Relaxed structures: P-4m2 InGaP2(100) [zincblende (110)] on Fd-3m Lu2Ti2O7(110)

3 cells of InGaP2(100) on 1 of Lu2Ti2O7(110), with [011] along [1-10]; the film is strained by +1.8% and +0.5% in the plane and −0.5% along its normal. The learned potential PET-MAD placed the film on the substrate, for up to three pairs of terminations. DFT then relaxed up to 6 Å on each side of the interface, with the rest of the substrate held and the rest of the film rigid, and the same atoms of each slab alone.

The interface (18 Ga, 18 In, 24 Lu, 84 O, 36 P and 24 Ti atoms), relaxed in r2SCAN+rVV10:
204
Lattice="7.0265 0 0 0 9.937 0 0 0 60.48" pbc="T T F"
O 1.916 7.409 7.698
O 5.103 7.409 7.694
Ti 3.511 8.386 7.991
Lu 7.025 8.839 8.027
O 2.132 9.895 8.167
O 4.899 9.895 8.17
O 0.001 0.979 9.132
O 3.514 1.992 9.503
O 7.024 4.833 9.514
Ti 1.836 1.094 9.612
Ti 5.19 1.095 9.61
O 3.51 5.107 9.632
Lu 1.76 6.287 9.671
Lu 5.262 6.286 9.671
O 7.024 7.701 9.734
O 3.513 7.898 9.715
O 1.466 2.564 10.94
O 5.559 2.562 10.945
Lu 3.515 3.628 11.098
Ti 0 3.838 11.072
O 1.921 9.927 11.061
O 5.104 9.928 11.06
Ti 3.514 8.68 11.54
Lu 0.001 8.559 11.645
O 1.419 5.017 11.705
O 5.603 5.015 11.702
O 2.077 7.5 11.774
O 4.949 7.501 11.777
Lu 1.696 1.398 13.145
Lu 5.332 1.404 13.141
O 3.513 2.57 13.09
O 0 2.934 13.135
O 3.51 9.61 13.127
O 7.024 0.06 13.213
O 3.515 5.457 13.217
Ti 1.768 6.138 13.188
Ti 5.266 6.137 13.188
O 0.001 7.045 13.209
O 1.467 4.968 14.646
O 5.559 4.968 14.646
O 2.046 7.453 14.646
O 4.981 7.453 14.646
Ti 0 3.726 14.935
Lu 3.513 3.726 14.935
Lu 0 8.695 14.935
Ti 3.513 8.695 14.935
O 2.046 0 15.225
O 4.981 0 15.225
O 1.467 2.484 15.225
O 5.559 2.484 15.225
O 0 0.409 16.692
Ti 1.757 1.242 16.692
Ti 5.27 1.242 16.692
O 3.513 2.075 16.692
O 0 4.559 16.692
O 3.513 4.968 16.692
Lu 1.757 6.211 16.692
Lu 5.27 6.211 16.692
O 0 7.453 16.692
O 3.513 7.862 16.692
O 2.046 0 18.159
O 4.981 0 18.159
O 1.467 2.484 18.159
O 5.559 2.484 18.159
Ti 0 3.726 18.449
Lu 3.513 3.726 18.449
Lu 0 8.695 18.449
Ti 3.513 8.695 18.449
O 1.467 4.968 18.738
O 5.559 4.968 18.738
O 2.046 7.453 18.738
O 4.981 7.453 18.738
O 0 0 20.205
Lu 1.757 1.242 20.205
Lu 5.27 1.242 20.205
O 3.513 2.484 20.205
O 0 2.893 20.205
O 3.513 5.378 20.205
Ti 1.757 6.211 20.205
Ti 5.27 6.211 20.205
O 0 7.044 20.205
O 3.513 9.528 20.205
O 1.467 4.968 21.672
O 5.559 4.968 21.672
O 2.046 7.453 21.672
O 4.981 7.453 21.672
Ti 0 3.726 21.962
Lu 3.513 3.726 21.962
Lu 0 8.695 21.962
Ti 3.513 8.695 21.962
O 2.046 0 22.251
O 4.981 0 22.251
O 1.467 2.484 22.251
O 5.559 2.484 22.251
O 3.53 5.011 23.645
Lu 5.246 6.294 23.605
O 0.002 0.393 23.703
Ti 1.721 1.219 23.688
Ti 5.324 1.225 23.678
O 3.507 2.083 23.679
Lu 1.831 6.341 23.675
O 6.996 4.682 23.753
O 0.001 7.502 23.765
O 3.541 7.863 23.753
O 2.085 0.022 25.189
O 4.963 0.005 25.189
O 1.467 2.48 25.206
O 5.53 2.479 25.178
Lu 3.517 3.588 25.249
Ti 7.021 3.705 25.341
O 1.667 4.954 25.672
Lu 7.011 8.608 25.696
Ti 3.527 8.842 25.735
O 5.395 4.923 25.781
O 2.036 7.519 25.86
O 5.004 7.516 25.982
Lu 1.766 1.265 27.099
Lu 5.244 1.276 27.083
O 3.499 2.7 27.146
Ti 1.734 6.104 27.061
O 7.015 0.147 27.159
O 6.954 2.861 27.239
Ti 5.364 6.088 27.153
O 0.04 6.907 27.308
O 3.507 9.797 27.333
O 3.541 5.799 27.604
O 1.421 4.85 28.549
Ti 0.122 3.641 28.835
Lu 3.409 3.919 28.849
O 5.663 4.916 28.925
O 5.101 2.248 29.279
O 1.706 2.385 29.273
P 1.03 9.082 30.376
P 5.791 2.529 30.739
Ga 1.036 1.444 30.801
P 3.337 5.961 30.79
Ga 5.415 4.973 30.987
Ga 2.974 8.203 31.224
In 6.916 8.321 32.541
P 2.054 2.419 32.73
In 2.151 4.961 32.749
P 6.783 5.778 32.729
In 4.462 1.652 32.772
P 4.473 9.07 32.781
Ga 1.001 1.641 34.721
P 5.808 2.599 34.69
Ga 5.678 5.007 34.707
P 3.449 5.882 34.718
Ga 3.328 8.284 34.736
P 1.089 9.18 34.651
In 4.514 1.672 36.687
P 2.09 2.438 36.684
In 2.172 4.984 36.687
P 6.774 5.75 36.684
In 6.857 8.296 36.687
P 4.432 9.062 36.684
Ga 1.002 1.679 38.667
P 5.8 2.588 38.669
Ga 5.687 4.991 38.667
P 3.458 5.901 38.669
Ga 3.345 8.304 38.667
P 1.115 9.213 38.669
P 2.09 2.438 40.65
P 6.774 5.75 40.65
P 4.432 9.062 40.65
In 4.514 1.672 40.653
In 2.172 4.984 40.653
In 6.857 8.296 40.653
Ga 1.002 1.679 42.633
P 5.8 2.588 42.635
Ga 5.687 4.991 42.633
P 3.458 5.901 42.635
Ga 3.345 8.304 42.633
P 1.115 9.213 42.635
In 4.514 1.672 44.619
P 2.09 2.438 44.616
In 2.172 4.984 44.619
P 6.774 5.75 44.616
In 6.857 8.296 44.619
P 4.432 9.062 44.616
Ga 1.002 1.679 46.599
P 5.8 2.588 46.601
Ga 5.687 4.991 46.599
P 3.458 5.901 46.601
Ga 3.345 8.304 46.599
P 1.115 9.213 46.601
In 4.503 1.67 48.561
P 2.065 2.43 48.587
In 2.161 4.982 48.561
P 6.75 5.743 48.587
In 6.845 8.294 48.561
P 4.408 9.055 48.587
Ga 0.993 1.67 50.607
P 5.787 2.576 50.59
Ga 5.678 4.982 50.607
P 3.445 5.889 50.59
Ga 3.335 8.295 50.607
P 1.103 9.201 50.59
In 4.183 1.446 52.144
In 1.84 4.758 52.144
In 6.525 8.071 52.144
P 1.925 2.332 52.698
P 6.609 5.645 52.698
P 4.267 8.957 52.698

The strained slab of P-4m2 InGaP2(100) [zincblende (110)] alone (18 Ga, 18 In and 36 P atoms), relaxed in r2SCAN+rVV10:
72
Lattice="7.0265 0 0 0 9.937 0 0 0 35.84" pbc="T T F"
P 5.749 2.543 6.811
P 3.409 5.857 6.813
P 1.065 9.17 6.812
Ga 0.73 1.48 7.509
Ga 5.415 4.79 7.51
Ga 3.072 8.104 7.51
In 4.561 1.703 8.924
In 2.219 5.015 8.925
In 6.904 8.328 8.925
P 2.141 2.477 9.095
P 6.825 5.789 9.095
P 4.483 9.101 9.095
P 5.809 2.591 10.993
P 3.468 5.904 10.993
P 1.125 9.216 10.993
Ga 1.023 1.69 11.059
Ga 5.708 5.002 11.059
Ga 3.365 8.315 11.059
In 4.545 1.701 13.011
P 2.12 2.467 13.008
In 2.203 5.013 13.011
P 6.804 5.779 13.008
In 6.887 8.325 13.011
P 4.462 9.091 13.008
Ga 1.033 1.708 14.991
P 5.83 2.617 14.994
Ga 5.717 5.02 14.991
P 3.488 5.929 14.994
Ga 3.375 8.333 14.991
P 1.146 9.242 14.994
In 4.545 1.701 16.977
P 2.12 2.467 16.974
In 2.203 5.013 16.977
P 6.804 5.779 16.974
In 6.887 8.325 16.977
P 4.462 9.091 16.974
Ga 1.033 1.708 18.957
P 5.83 2.617 18.96
Ga 5.717 5.02 18.957
P 3.488 5.929 18.96
Ga 3.375 8.333 18.957
P 1.146 9.242 18.96
In 4.545 1.701 20.943
P 2.12 2.467 20.94
In 2.203 5.013 20.943
P 6.804 5.779 20.94
In 6.887 8.325 20.943
P 4.462 9.091 20.94
Ga 1.033 1.708 22.923
P 5.83 2.617 22.926
Ga 5.717 5.02 22.923
P 3.488 5.929 22.926
Ga 3.375 8.333 22.923
P 1.146 9.242 22.926
In 4.533 1.699 24.886
P 2.096 2.459 24.912
In 2.191 5.011 24.886
P 6.78 5.772 24.912
In 6.875 8.323 24.886
P 4.438 9.084 24.912
Ga 1.024 1.699 26.932
P 5.817 2.605 26.915
Ga 5.708 5.011 26.932
P 3.475 5.918 26.915
Ga 3.366 8.324 26.932
P 1.133 9.23 26.915
In 4.213 1.475 28.469
In 1.871 4.787 28.469
In 6.555 8.1 28.469
P 1.955 2.361 29.022
P 6.639 5.674 29.022
P 4.297 8.986 29.022

The strained slab of P-4m2 InGaP2(100) [zincblende (110)] alone (18 Ga, 18 In and 36 P atoms), relaxed in r2SCAN+rVV10:
72
Lattice="7.0265 0 0 0 9.937 0 0 0 35.84" pbc="T T F"
P 5.628 2.403 6.825
P 3.286 5.715 6.825
P 0.944 9.028 6.825
In 0.865 1.519 7.37
In 5.55 4.831 7.369
In 3.208 8.143 7.37
Ga 4.707 1.75 8.903
P 2.468 2.652 8.925
Ga 2.365 5.062 8.903
P 0.126 5.964 8.925
Ga 0.023 8.374 8.903
P 4.811 9.277 8.925
In 1.179 1.742 10.945
P 5.766 2.503 10.928
In 5.863 5.054 10.945
P 3.424 5.815 10.928
In 3.521 8.367 10.945
P 1.082 9.128 10.928
Ga 4.698 1.748 12.914
P 2.469 2.658 12.917
Ga 2.356 5.061 12.914
P 0.127 5.97 12.917
Ga 0.014 8.373 12.914
P 4.811 9.282 12.917
In 1.184 1.741 14.9
P 5.786 2.507 14.897
In 5.868 5.053 14.9
P 3.443 5.819 14.897
In 3.526 8.366 14.9
P 1.101 9.132 14.897
Ga 4.698 1.748 16.88
P 2.469 2.658 16.883
Ga 2.356 5.061 16.88
P 0.127 5.97 16.883
Ga 0.014 8.373 16.88
P 4.811 9.282 16.883
In 1.184 1.741 18.866
P 5.786 2.507 18.863
In 5.868 5.053 18.866
P 3.443 5.819 18.863
In 3.526 8.366 18.866
P 1.101 9.132 18.863
Ga 4.698 1.748 20.846
P 2.469 2.658 20.849
Ga 2.356 5.061 20.846
P 0.127 5.97 20.849
Ga 0.014 8.373 20.846
P 4.811 9.282 20.849
In 1.184 1.741 22.832
P 5.786 2.507 22.829
In 5.868 5.053 22.832
P 3.443 5.819 22.829
In 3.526 8.366 22.832
P 1.101 9.132 22.829
Ga 4.686 1.728 24.778
P 2.448 2.631 24.844
Ga 2.344 5.04 24.778
P 0.106 5.943 24.844
Ga 0.002 8.352 24.778
P 4.791 9.255 24.844
P 5.8 2.516 26.744
P 3.458 5.829 26.744
P 1.116 9.141 26.744
In 1.191 1.742 26.909
In 5.875 5.054 26.909
In 3.533 8.366 26.909
Ga 4.4 1.532 28.338
Ga 2.057 4.844 28.338
Ga 6.742 8.156 28.338
P 2.383 2.588 29.023
P 0.041 5.9 29.023
P 4.725 9.213 29.023
